Relaxed point defects in TiCaCu2O4 (C2/c)

Each is one defect in a periodic cell, named by the atoms that it adds and removes. Nearby atoms may have rearranged, and its site needn't be the most stable one. Unless it was free, the lattice is the bulk crystal's, which may come from another functional.

Ti in place of one O atom (Ca10Cu20O39Ti11, charge -4), loosely relaxed in r2SCAN:
80
Lattice="-7.5658 -3.3035 5.2573 2.7373 -3.3035 10.5322 -5.9563 9.9104 -0.0059" pbc="T T T"
O -5.108 5.505 1.014
Cu -3.409 2.251 1.266
Ca -6.402 7.404 1.292
Cu -3.453 5.845 1.699
O -1.691 2.099 1.784
O -1.686 -0.713 2.042
O -5.936 3.892 3.238
O -5.924 1.032 3.564
O -5.879 7.636 3.556
Ca -7.161 5.733 3.902
Cu -10.151 7.41 3.904
Ti -1.159 -0.905 3.96
Cu -4.187 0.927 4.046
Ti -7.142 2.521 4.003
Cu -4.037 4.431 3.973
Cu -4.194 7.064 4.111
O -8.407 7.65 4.338
O -8.447 1.082 4.364
O -8.487 3.969 4.548
O -2.492 0.612 4.641
Cu -4.575 2.913 5.729
O -0.749 -0.664 5.884
O -12.698 5.921 5.871
O -6.666 2.52 5.987
O -6.751 5.509 6.14
O -6.81 -1.069 6.199
Cu -4.828 5.33 6.163
O -0.869 2.18 6.274
Cu -10.945 5.725 6.302
Ca -2.08 4.143 6.509
Ti -8.027 4.152 6.485
Ti -7.901 -2.542 6.607
Ca -1.975 -2.476 6.607
Ca -8.256 0.804 6.615
Ti -2.178 0.789 6.605
O -9.275 5.613 6.956
Cu -5.221 -0.649 7.098
O -3.407 2.124 7.082
O -3.336 -0.693 7.289
O -9.236 2.77 7.328
O -3.349 5.993 7.288
Ti -6.142 2.817 7.852
O -7.456 -2.758 8.51
O -1.551 0.599 8.517
O -7.384 4.186 8.529
O -1.602 -2.252 8.858
Ti -2.913 5.791 9.126
Cu -5.87 -2.046 9.199
Cu -5.98 0.595 9.183
Ca -8.908 5.784 9.189
Ca -8.655 -0.986 9.264
Ti -2.857 -0.823 9.268
Ca -2.741 2.427 9.272
Ti -8.514 2.58 9.334
O -9.519 1.029 9.377
Cu 0.062 -2.564 9.497
O -4.076 4.334 9.574
O -4.089 -2.211 9.651
Cu -5.913 4.681 9.67
O 1.828 -2.692 9.918
O -4.024 0.613 9.926
O -9.991 3.93 9.923
Cu -6.358 2.352 10.783
O -2.344 -0.721 11.193
O -8.341 2.681 11.33
O -2.396 -4.366 11.486
Cu -6.607 -4.072 11.768
Cu -0.636 -4.167 11.882
Ca -3.66 -2.484 11.885
Cu -6.638 -0.973 11.859
Ti -3.716 0.787 11.869
Ti -9.552 4.09 11.878
O -4.943 2.175 12.169
O -4.904 -4.393 12.259
O -4.94 -0.704 12.51
O -9.132 3.968 13.846
O -9.187 1.088 14.03
Cu -7.37 -2.49 14.237
Ca -4.471 -4.146 14.51
Cu -7.479 0.973 14.609

Ti in place of one O atom (Ca10Cu20O39Ti11, charge +3, atomic moments summing to 0.8 μB), loosely relaxed in r2SCAN:
80
Lattice="-7.5658 -3.3035 5.2573 2.7373 -3.3035 10.5322 -5.9563 9.9104 -0.0059" pbc="T T T"
Cu -3.436 2.312 1.319
Ca -6.365 7.395 1.32
Cu -3.402 5.804 1.533
O -1.708 2.115 1.803
O -1.689 -0.715 2.014
O -5.794 3.867 3.26
O -5.852 1.098 3.56
Cu -3.977 4.057 3.565
O -5.861 7.704 3.567
Cu -10.064 7.381 3.72
Ti -1.226 -0.896 3.86
Ti -7.168 2.45 3.874
Cu -4.097 0.8 3.961
Ca -6.981 5.726 3.975
O -8.387 1.057 4.298
O -8.363 7.597 4.276
O -8.423 3.965 4.581
O -2.421 0.574 4.681
Cu -4.725 2.602 5.377
O -12.699 5.946 5.89
O -0.719 -0.785 5.964
O -6.732 2.605 5.988
O -6.776 -1.051 6.28
O -0.973 2.239 6.343
O -6.817 5.478 6.277
Ca -8.207 0.775 6.548
Ti -8.176 4.16 6.459
Ca -2.25 4.162 6.532
Ti -7.942 -2.485 6.587
Ca -2.226 -2.503 6.551
Cu 0.975 -1.021 6.58
Ti -1.818 0.561 6.593
Cu -11.06 5.636 6.573
Cu -5.143 5.832 6.914
Cu -5.133 -0.612 6.974
O -9.329 5.49 7.037
O -4.009 2.701 7.185
O -3.303 -0.523 7.26
O -9.213 2.696 7.312
O -3.355 6.012 7.316
Ti -5.819 2.723 7.683
O -7.487 -2.737 8.519
O -1.543 0.642 8.535
O -7.35 3.878 8.492
O -1.55 -2.18 8.78
Cu -5.739 -2.477 8.963
Ca -2.771 2.461 9.207
Cu -11.68 4.252 9.24
Ca -8.689 5.808 9.23
Ti -2.847 5.768 9.226
Cu 0.167 -2.473 9.288
Ca -8.648 -0.952 9.293
Ti -2.804 -0.819 9.26
Cu -5.924 0.838 9.284
Ti -8.796 2.613 9.3
O -9.792 1.038 9.403
Cu -5.858 4.651 9.399
O -4.046 -2.225 9.529
O -4.066 4.395 9.651
O 1.875 -2.63 9.928
O -4.088 0.627 9.937
O -9.984 3.969 9.857
O -2.369 -0.724 11.169
O -8.361 2.605 11.191
O -2.382 -4.387 11.474
O -2.352 2.182 11.487
Cu -6.609 2.252 11.659
Ca -3.733 -2.482 11.812
Ti -3.631 0.817 11.806
Cu -0.646 -4.202 11.914
Ti -9.54 4.122 11.946
Cu -6.785 -0.782 12.156
O -4.883 2.146 12.25
O -4.852 -4.438 12.279
O -4.968 -0.661 12.575
O -9.076 3.939 13.791
O -9.153 1.111 14.038
Cu -7.358 -2.431 14.26
Ca -4.332 -4.156 14.541
Cu -7.403 0.884 14.477

Ti in place of one O atom (Ca10Cu20O39Ti11, charge +1, atomic moments summing to 0.9 μB), loosely relaxed in r2SCAN:
80
Lattice="-7.5658 -3.3035 5.2573 2.7373 -3.3035 10.5322 -5.9563 9.9104 -0.0059" pbc="T T T"
Ti -1.349 1.086 0.941
O -5.223 5.594 1.069
Cu -3.564 2.707 1.389
Cu -3.484 5.812 1.573
O -1.859 2.586 1.932
O -1.661 -0.46 2.033
O -5.855 3.891 3.233
O -5.789 8.04 3.237
O -5.835 1.119 3.628
Cu -9.974 7.296 3.594
Cu -4.093 4.035 3.694
Cu -4.071 1.007 4.016
Ti -7.151 2.48 3.959
Ca -6.855 5.804 3.967
Ti -1.177 -0.759 4.155
O -8.288 7.63 4.218
O -8.333 1.007 4.327
O -2.416 4.368 4.291
O -2.372 0.715 4.636
O -8.331 4.024 4.609
O -12.605 5.624 5.798
O -6.689 2.676 5.903
O -0.808 -0.74 6.019
O -6.75 5.609 6.239
Cu -10.894 5.279 6.372
Ca -2.273 -2.473 6.538
O -6.95 -1.412 6.454
Cu 0.966 -0.844 6.533
Ca -2.127 4.122 6.527
Ca -7.962 0.914 6.601
Cu -5.026 2.409 6.602
Ti -7.935 4.151 6.584
Ti -2.05 0.837 6.684
Cu -5.05 5.825 6.813
O -9.225 5.459 7.024
Cu -5.258 -0.936 7.123
O -3.294 2.18 7.062
O -3.283 5.964 7.242
O -3.438 -0.62 7.33
O -9.272 2.678 7.264
Ti -7.019 -3.192 7.368
O -1.496 0.602 8.517
O -7.475 3.941 8.49
O -1.592 -2.168 8.743
O -7.481 1.186 8.83
Cu -5.698 4.054 8.875
Cu 0.197 -2.33 9
Ti -2.901 -0.86 9.226
Cu -5.736 0.988 9.245
Ti -8.806 2.502 9.203
Cu -11.665 4.52 9.168
Ca -8.516 -0.813 9.294
Ca -2.586 2.456 9.308
Ca -8.629 5.777 9.266
O -4.005 4.323 9.445
Cu -5.917 -2.534 9.487
O 1.891 -2.651 9.672
O -4.036 -2.25 9.681
O -4.062 0.732 9.898
O -10.042 4.027 9.892
O -8.366 2.647 11.142
O -2.451 -0.618 11.156
O -2.368 -4.399 11.544
O -8.367 -1.089 11.567
Ca -4 4.097 11.707
Ti -9.616 4.13 11.829
Ca -3.611 -2.472 11.911
Ti -3.698 0.819 11.851
Cu -6.713 2.386 11.869
Cu -6.619 -0.952 12.025
Cu -0.706 -4.123 12.189
O -4.869 -4.397 12.321
O -4.982 2.139 12.327
O -4.904 -0.678 12.574
O -9.038 3.888 13.765
O -9.023 1.093 13.97
Cu -7.29 -2.596 14.256
Ti -10.304 2.418 14.387
Cu -7.276 0.993 14.473
Ca -4.177 -4.188 14.591

Ti in place of one O atom (Ca10Cu20O39Ti11, charge +5, atomic moments summing to 0.8 μB), loosely relaxed in r2SCAN:
80
Lattice="-7.5658 -3.3035 5.2573 2.7373 -3.3035 10.5322 -5.9563 9.9104 -0.0059" pbc="T T T"
O -5.086 5.509 0.978
Ti -0.39 0.808 1.342
Cu -3.473 2.279 1.314
Ca -6.377 7.41 1.323
Cu -3.423 5.867 1.59
O -1.745 2.088 1.789
O -1.691 -0.699 2.011
O -5.826 3.871 3.251
O -5.859 1.133 3.54
Cu -4.018 4.073 3.58
O -5.887 7.707 3.552
Cu -10.047 7.39 3.71
Ti -7.213 2.45 3.781
Ti -1.239 -0.902 3.861
Cu -4.117 0.8 3.95
Ca -1.197 2.329 4.02
Ca -6.977 5.73 4
O -8.361 7.589 4.295
O -8.386 3.925 4.616
O -2.459 0.553 4.688
Cu -4.746 2.588 5.382
O -12.673 5.969 5.917
O -0.721 -0.784 5.953
O -6.716 2.516 6.112
O -6.813 -0.995 6.304
O -0.99 2.232 6.32
O -6.784 5.427 6.339
Ca -8.366 0.76 6.472
Ti -8.151 4.144 6.486
Ca -2.207 -2.514 6.561
Cu 0.96 -0.997 6.61
Ti -1.825 0.553 6.574
Ca -2.201 4.181 6.56
Cu -11.038 5.62 6.604
Cu -5.119 -0.669 6.857
Cu -5.107 5.808 6.939
O -9.3 5.461 7.066
O -3.327 -0.535 7.244
O -4.042 2.735 7.21
O -9.216 2.7 7.339
O -3.322 6.023 7.322
Ti -5.806 2.666 7.695
O -7.508 -2.706 8.535
O -1.547 0.636 8.51
O -7.29 3.727 8.566
O -1.517 -2.162 8.787
Cu -5.767 -2.397 8.971
Cu -5.657 0.476 8.996
Ca -2.687 2.489 9.226
Cu -11.712 4.286 9.189
Ca -8.641 5.842 9.246
Cu 0.204 -2.45 9.289
Ti -2.753 -0.81 9.26
Ti -8.977 2.69 9.31
O -9.843 1.053 9.438
Cu -5.825 4.554 9.441
O -4.046 -2.192 9.489
O -4.025 4.405 9.645
O 1.905 -2.621 9.937
O -4.045 0.694 9.921
O -10.051 4.053 9.873
O -8.332 2.627 11.106
O -2.394 -0.709 11.168
O -2.385 -4.376 11.478
Ca -3.749 -2.481 11.783
Ti -3.619 0.855 11.812
Cu -6.635 2.367 11.765
Cu -0.649 -4.204 11.921
Ti -9.561 4.161 11.976
Cu -6.797 -0.825 12.115
O -4.865 -4.425 12.301
O -4.896 2.154 12.263
O -4.989 -0.663 12.527
O -9.06 3.964 13.795
O -9.105 1.149 14.055
Cu -7.349 -2.476 14.192
Cu -7.364 0.886 14.496
Ti -10.378 2.485 14.505
Ca -4.305 -4.133 14.55
O -5.657 -2.247 14.787

Ti in place of one O atom (Ca10Cu20O39Ti11, charge -1, atomic moments summing to 0.9 μB), loosely relaxed in r2SCAN:
80
Lattice="-7.5658 -3.3035 5.2573 2.7373 -3.3035 10.5322 -5.9563 9.9104 -0.0059" pbc="T T T"
Cu -3.408 2.261 1.298
Ca -6.409 7.413 1.305
Cu -3.448 5.893 1.55
O -1.686 2.105 1.794
O -1.7 -0.703 2.026
O -5.827 3.934 3.329
O -5.874 1.064 3.567
O -5.937 7.641 3.563
Cu -4.033 4.074 3.823
Cu -10.168 7.444 3.845
Ti -1.226 -0.875 3.923
Ca -7.217 5.734 3.889
Cu -4.123 0.935 3.997
Ti -7.093 2.482 3.978
Cu -4.201 7.395 4.021
O -8.396 1.1 4.303
O -8.442 7.674 4.325
O -2.434 0.65 4.616
O -8.443 3.923 4.574
O -0.754 -0.662 5.875
Cu -4.771 2.471 5.95
O -12.704 5.93 5.875
O -6.687 2.512 6.016
O -6.74 5.459 6.137
O -6.79 -1.066 6.186
Cu -10.977 5.714 6.377
Cu 0.958 -0.849 6.469
Ca -8.28 0.784 6.539
Ti -8.117 4.155 6.51
Ti -7.905 -2.503 6.59
Ca -1.988 -2.467 6.592
Ti -2.03 0.777 6.591
Cu -5.025 5.617 6.683
O -3.248 2.214 6.94
O -9.278 5.632 6.944
Cu -5.166 -0.637 7.023
O -3.287 -0.631 7.287
O -9.267 2.736 7.298
O -3.324 5.914 7.279
Ti -6.315 2.703 8.022
O -7.462 -2.746 8.49
O -1.533 0.648 8.523
O -7.477 4.17 8.589
O -1.581 -2.248 8.853
Cu -5.811 -2.209 9.078
Cu -5.891 0.516 9.189
Ca -2.814 2.452 9.225
Ca -8.943 5.814 9.185
Ti -2.877 5.774 9.177
Ca -8.595 -0.934 9.266
Ti -2.787 -0.813 9.26
Ti -8.691 2.562 9.336
Cu 0.108 -2.543 9.406
O -9.786 0.985 9.491
O -4.089 -2.148 9.626
O -4.083 4.378 9.598
Cu -5.908 4.716 9.57
O 1.851 -2.677 9.905
O -4.01 0.617 9.936
O -10.066 3.976 9.918
Cu -6.419 2.292 10.756
O -2.328 -0.712 11.19
O -8.368 2.689 11.295
O -2.388 -4.365 11.445
O -8.299 -1.13 11.525
O -2.383 2.215 11.507
Ca -9.534 0.828 11.842
Ti -3.664 0.829 11.823
Cu -0.647 -4.179 11.887
Ca -3.661 -2.474 11.857
Ti -9.544 4.114 11.857
Cu -6.567 -0.904 11.983
O -4.951 2.143 12.133
O -4.9 -4.4 12.239
O -4.857 -0.655 12.589
O -9.146 3.955 13.803
O -9.16 1.083 14.106
Cu -7.361 -2.417 14.268
Ca -4.443 -4.151 14.483
Cu -7.459 0.865 14.671

Ti in place of one Ca atom (Ca9Cu20O40Ti11, charge +2), loosely relaxed in r2SCAN:
80
Lattice="-7.5658 -3.3035 5.2573 2.7373 -3.3035 10.5322 -5.9563 9.9104 -0.0059" pbc="T T T"
Cu -3.359 2.689 1.153
Ca -6.456 7.494 1.312
Cu -3.416 5.542 1.424
O -1.604 2.592 1.666
O -1.684 -0.465 1.995
O -5.905 3.894 3.306
O -5.907 7.76 3.543
O -5.929 1.072 3.573
Cu -4.137 4.088 3.735
Cu -10.11 7.495 3.7
Ti -1.21 -0.792 3.979
Ti -7.108 2.482 3.956
Ca -7.104 5.772 3.966
Cu -4.213 0.846 4.131
O -2.443 4.372 4.325
O -8.402 7.714 4.256
O -8.441 1.016 4.649
O -8.393 3.908 4.649
O -2.473 0.67 4.665
O -0.774 -0.686 5.895
O -12.668 6.072 5.938
O -6.791 2.408 6.011
O -6.745 5.453 6.233
O -6.823 -0.76 6.267
Cu 0.947 -0.933 6.453
Cu -10.981 5.719 6.547
Ca -2.127 -2.481 6.553
Ti -7.911 -2.445 6.587
Ti -2.017 0.826 6.612
Ti -8.072 0.859 6.575
Cu -5.056 2.229 6.591
Ti -7.972 4.076 6.57
Ca -2.074 4.127 6.603
Cu -5.077 -0.624 6.816
Cu -5.047 5.738 6.798
O -3.286 2.187 7.002
O -9.254 5.393 6.971
O -9.21 2.39 7.152
O -3.304 -0.635 7.304
O -3.301 5.963 7.293
O -7.486 -2.591 8.487
O -7.517 1.027 8.494
O -7.53 3.857 8.494
O -1.531 0.653 8.555
O -1.549 -2.206 8.802
Cu -5.742 -2.415 9.002
Cu -5.78 4.072 9.02
Cu -5.792 0.891 9.134
Ca -8.747 -0.834 9.228
Ti -2.793 -0.838 9.216
Ti -8.799 2.464 9.232
Ca -8.7 5.744 9.212
Ti -2.833 5.801 9.198
Cu 0.176 -2.359 9.334
Cu 0.147 0.831 9.285
Ca -2.806 2.466 9.254
Cu -11.736 4.243 9.278
O -4.033 -2.237 9.569
O -4.085 4.428 9.577
O -10.021 3.919 9.839
O -4.143 0.663 9.927
O 1.876 -2.593 9.962
O -8.308 2.571 11.088
O -2.384 -0.637 11.161
O -2.367 -4.43 11.484
O -8.351 -1.084 11.503
O -2.442 2.217 11.527
Cu -6.617 2.372 11.73
Ca -3.626 -2.473 11.831
Ti -3.684 0.822 11.821
Ti -9.601 4.136 11.839
Cu -0.671 -4.08 12.021
Cu -6.662 -0.878 12.101
O -4.885 -4.415 12.202
O -4.906 2.195 12.269
O -4.931 -0.718 12.632
O -9.121 3.963 13.753
O -9.128 1.136 14.153
Ca -4.426 -4.131 14.491
Cu -7.394 0.833 14.614

Ti in place of one Ca atom (Ca9Cu20O40Ti11, charge +1, atomic moments summing to 0.9 μB), loosely relaxed in r2SCAN:
80
Lattice="-7.5658 -3.3035 5.2573 2.7373 -3.3035 10.5322 -5.9563 9.9104 -0.0059" pbc="T T T"
Cu -3.359 2.646 1.201
Ti -0.442 0.877 1.32
Ca -6.43 7.484 1.316
Cu -3.404 5.584 1.445
O -1.602 2.47 1.692
O -1.702 -0.526 2.003
O -5.901 3.907 3.298
O -5.907 1.081 3.565
O -5.911 7.745 3.551
Cu -4.138 4.09 3.745
Cu -10.113 7.488 3.71
Ti -1.2 -0.796 3.978
Ti -7.105 2.48 3.976
Ca -7.106 5.769 3.971
Cu -4.186 0.881 4.117
O -2.444 4.368 4.33
O -8.407 7.713 4.264
O -8.407 1.031 4.598
O -8.396 3.928 4.638
O -2.457 0.675 4.672
O -0.776 -0.684 5.908
O -12.691 6.054 5.907
O -6.767 2.495 5.976
O -6.826 -0.841 6.246
O -6.759 5.48 6.242
Cu 0.945 -0.93 6.472
Cu -11 5.725 6.512
Ca -2.14 -2.478 6.554
Ti -2.013 0.832 6.619
Ti -8.006 0.868 6.571
Cu -5.052 2.244 6.586
Ti -8.003 4.087 6.575
Ca -2.079 4.13 6.596
Cu -5.085 -0.658 6.789
Cu -5.053 5.736 6.793
O -3.286 2.187 7.01
O -9.278 5.425 6.968
O -9.212 2.486 7.192
O -3.312 -0.625 7.301
O -3.305 5.965 7.289
O -7.502 -2.624 8.49
O -7.527 3.891 8.506
O -1.522 0.643 8.563
O -7.525 1.052 8.556
O -1.562 -2.209 8.801
Cu -5.762 -2.418 9.019
Cu -5.782 4.09 9.036
Cu -5.789 0.896 9.145
Ca -8.724 -0.827 9.231
Ti -2.8 -0.837 9.218
Ti -8.796 2.46 9.202
Ca -8.725 5.748 9.207
Cu 0.165 -2.374 9.317
Ca -2.785 2.462 9.255
Cu -11.75 4.227 9.305
O -4.051 -2.227 9.577
O -4.076 4.409 9.58
O 1.871 -2.609 9.928
O -4.131 0.665 9.923
O -10.034 3.927 9.856
O -8.318 2.583 11.096
O -2.373 -0.636 11.158
O -2.381 -4.431 11.47
O -8.341 -1.083 11.511
O -2.426 2.213 11.529
Cu -6.621 2.376 11.726
Ca -3.622 -2.469 11.838
Ti -3.681 0.825 11.832
Ti -9.613 4.128 11.828
Cu -0.675 -4.159 11.995
Cu -6.644 -0.879 12.084
O -4.885 -4.407 12.212
O -4.906 2.199 12.263
O -4.912 -0.701 12.613
O -9.119 3.948 13.75
O -9.121 1.122 14.132
Ca -4.404 -4.133 14.491
Cu -7.399 -2.467 14.538
Ti -10.387 2.488 14.47
Cu -7.38 0.852 14.582

Ti in place of one Cu atom (Ca10Cu19O40Ti11, charge +3), loosely relaxed in r2SCAN:
80
Lattice="-7.5658 -3.3035 5.2573 2.7373 -3.3035 10.5322 -5.9563 9.9104 -0.0059" pbc="T T T"
O -5.116 5.562 0.999
Ti -0.595 0.955 1.27
Cu -3.517 2.274 1.296
Ca -6.549 7.461 1.311
Cu -3.409 5.83 1.567
O -1.76 2.288 1.789
O -1.731 -0.565 2.042
O -5.8 3.936 3.212
O -5.887 1.118 3.349
O -5.659 7.999 3.505
Cu -4.069 4.189 3.736
Cu -10.017 7.326 3.711
Cu -4.148 1 3.821
Ti -7.08 2.476 3.895
Ti -1.394 -0.695 4.003
Ca -6.988 5.749 3.971
Cu -4.155 7.211 4.241
O -8.305 1.072 4.283
O -2.362 4.393 4.304
O -8.308 7.655 4.257
O -2.506 0.755 4.617
O -8.34 3.993 4.592
O -0.802 -0.624 5.872
O -6.684 2.631 5.859
Cu -10.794 5.615 6.113
O -6.683 5.56 6.219
O -6.773 -1.071 6.314
O -12.599 6.007 6.28
Ti -7.893 4.111 6.549
Ca -2.065 -2.453 6.59
Cu 0.869 -1.003 6.562
Ca -8.067 0.895 6.551
Ti -2.072 0.904 6.559
Cu -5.04 2.356 6.591
Ca -2.074 4.182 6.574
Cu -5.002 5.833 6.773
Cu -5.065 -0.721 6.884
O -9.162 5.489 6.867
O -3.29 2.227 7.027
O -9.224 2.72 7.311
O -3.279 5.964 7.345
O -3.286 -0.59 7.372
Ti -6.125 -3.703 8.277
O -7.536 -2.598 8.549
O -1.435 0.731 8.533
O -7.44 3.957 8.498
O -7.416 1.152 8.802
O -1.664 -2.217 8.879
Cu -5.709 4.176 9.021
Ti -2.558 -0.588 9.188
Cu -5.66 0.984 9.2
Ti -8.67 2.49 9.234
Ca -8.756 5.695 9.176
O -4.806 -3.082 9.279
Ca -8.581 -0.746 9.275
Ca -2.722 2.56 9.279
Cu 0.102 -2.425 9.413
O -4.014 4.451 9.617
O 1.891 -2.618 9.931
O -3.987 0.658 9.855
O -9.972 3.882 9.978
O -2.462 -0.766 11.132
O -8.279 2.644 11.212
O -2.451 -4.279 11.482
O -8.362 -1.061 11.547
Ca -4.008 -2.483 11.608
Ti -3.608 0.828 11.852
Cu -6.619 2.335 11.865
Ti -9.513 4.176 11.862
Cu -0.749 -3.968 12.04
Cu -6.695 -0.694 12.152
O -4.946 -4.499 12.286
O -4.868 2.181 12.271
O -4.92 -0.58 12.537
O -9.053 3.947 13.817
O -9.073 1.184 14.143
Cu -7.249 -2.421 14.239
Ti -10.369 2.529 14.41
Ca -4.252 -4.105 14.509
Cu -7.309 0.972 14.519

Ti in place of one Cu atom (Ca10Cu19O40Ti11, charge +2, atomic moments summing to 0.9 μB), loosely relaxed in r2SCAN:
80
Lattice="-7.5658 -3.3035 5.2573 2.7373 -3.3035 10.5322 -5.9563 9.9104 -0.0059" pbc="T T T"
O -5.109 5.543 0.989
Cu -3.515 2.256 1.244
Ti -0.576 0.933 1.283
Ca -6.52 7.469 1.318
Cu -3.407 5.815 1.563
O -1.763 2.29 1.741
O -1.716 -0.574 2.033
O -5.812 3.942 3.215
O -5.872 1.118 3.356
O -5.661 7.896 3.504
Cu -4.093 4.238 3.744
Cu -10.023 7.37 3.762
Cu -4.14 0.946 3.85
Ti -7.067 2.474 3.896
Ti -1.23 -0.707 4.011
Ca -7.01 5.777 3.965
Cu -4.128 7.144 4.21
O -8.304 1.072 4.281
O -2.387 4.423 4.315
O -8.307 7.664 4.266
O -8.351 3.99 4.595
O -2.507 0.726 4.657
O -0.789 -0.627 5.937
O -6.679 2.636 5.855
Cu -10.822 5.627 6.134
O -6.703 5.564 6.22
O -6.77 -1.057 6.286
O -12.622 6.012 6.303
Ti -2.076 0.899 6.53
Ti -7.916 4.118 6.537
Ca -2.112 -2.444 6.566
Cu 0.879 -1.029 6.605
Ca -8.05 0.89 6.552
Cu -5.027 2.373 6.577
Ca -2.045 4.18 6.579
Cu -5.011 5.838 6.752
Cu -5.071 -0.716 6.866
O -9.184 5.481 6.879
O -3.28 2.248 7.038
O -9.221 2.709 7.302
O -3.283 5.957 7.323
O -3.307 -0.583 7.381
Ti -6.105 -3.681 8.343
O -7.566 -2.534 8.523
O -1.443 0.733 8.548
O -7.447 3.957 8.495
O -7.431 1.135 8.812
O -1.657 -2.209 8.854
Cu -5.721 4.177 9.028
Ca -8.676 -0.753 9.245
Ti -2.565 -0.593 9.177
Cu -5.669 0.984 9.205
Ti -8.666 2.494 9.231
Ca -8.747 5.713 9.178
Ca -2.729 2.562 9.273
O -4.777 -3.051 9.367
Cu 0.112 -2.415 9.372
O -4.025 4.445 9.617
O 1.896 -2.622 9.91
O -3.993 0.666 9.856
O -9.951 3.893 9.979
O -2.476 -0.777 11.124
O -8.269 2.648 11.209
O -2.439 -4.273 11.484
O -8.36 -1.053 11.516
Ca -4.022 -2.486 11.609
Ti -3.612 0.824 11.847
Cu -6.608 2.337 11.852
Ti -9.494 4.18 11.865
Cu -0.733 -3.974 12.043
Cu -6.699 -0.692 12.144
O -4.93 -4.509 12.302
O -4.859 2.185 12.257
O -4.924 -0.581 12.543
O -9.05 3.94 13.817
O -9.086 1.188 14.139
Cu -7.253 -2.421 14.242
Ti -10.397 2.534 14.388
Ca -4.245 -4.109 14.511
Cu -7.322 0.973 14.522
